Relaxed surfaces of CsTe2ZrSi9Ti4GaHf (Pmmm)

Miller indices refer to the conventional cell with roughly a = 3.6 Å, b = 3.6 Å, c = 52.5 Å. A slab's termination, or an adsorbate's site, needn't be the most stable one. Unless it was free, the lattice is the bulk crystal's, which may come from another functional.

A (001) slab (2 Cs, 2 Ga, 2 Hf, 18 Si, 4 Te, 8 Ti and 2 Zr atoms), relaxed in r2SCAN+rVV10 with the first 32 atoms held:
38
Lattice="3.601 0 0 0 3.6033 0 0 0 66.1252" pbc="T T F"
Hf 1.8 1.802 12.5
Si 1.8 0 14.549
Si 0 1.802 14.558
Ti 0 0 16.531
Si 1.8 1.802 17.159
Si 1.8 0 18.75
Ti 0 1.802 19.248
Ga 0 0 21.304
Si 1.8 1.802 21.304
Ti 1.8 0 23.352
Si 0 1.802 23.862
Si 1.8 1.802 25.453
Ti 0 0 26.068
Si 1.8 0 28.047
Si 0 1.802 28.049
Zr 1.8 1.802 30.147
Te 0 0 31.666
Cs 1.8 1.802 34.47
Te 0 0 37.275
Zr 1.8 1.802 38.794
Si 1.8 0 40.894
Si 0 1.802 40.892
Ti 0 0 42.873
Si 1.8 1.802 43.487
Si 0 1.802 45.079
Ti 1.8 0 45.588
Ga 0 0 47.636
Si 1.8 1.802 47.637
Ti 0 1.802 49.693
Si 1.8 0 50.191
Si 1.8 1.802 51.782
Ti 0 0 52.41
Cs 1.8 1.802 8.18
Te 0 0 11.001
Si 1.8 0 54.395
Si 0 1.802 54.39
Hf 1.8 1.802 56.488
Te 0 0 57.915
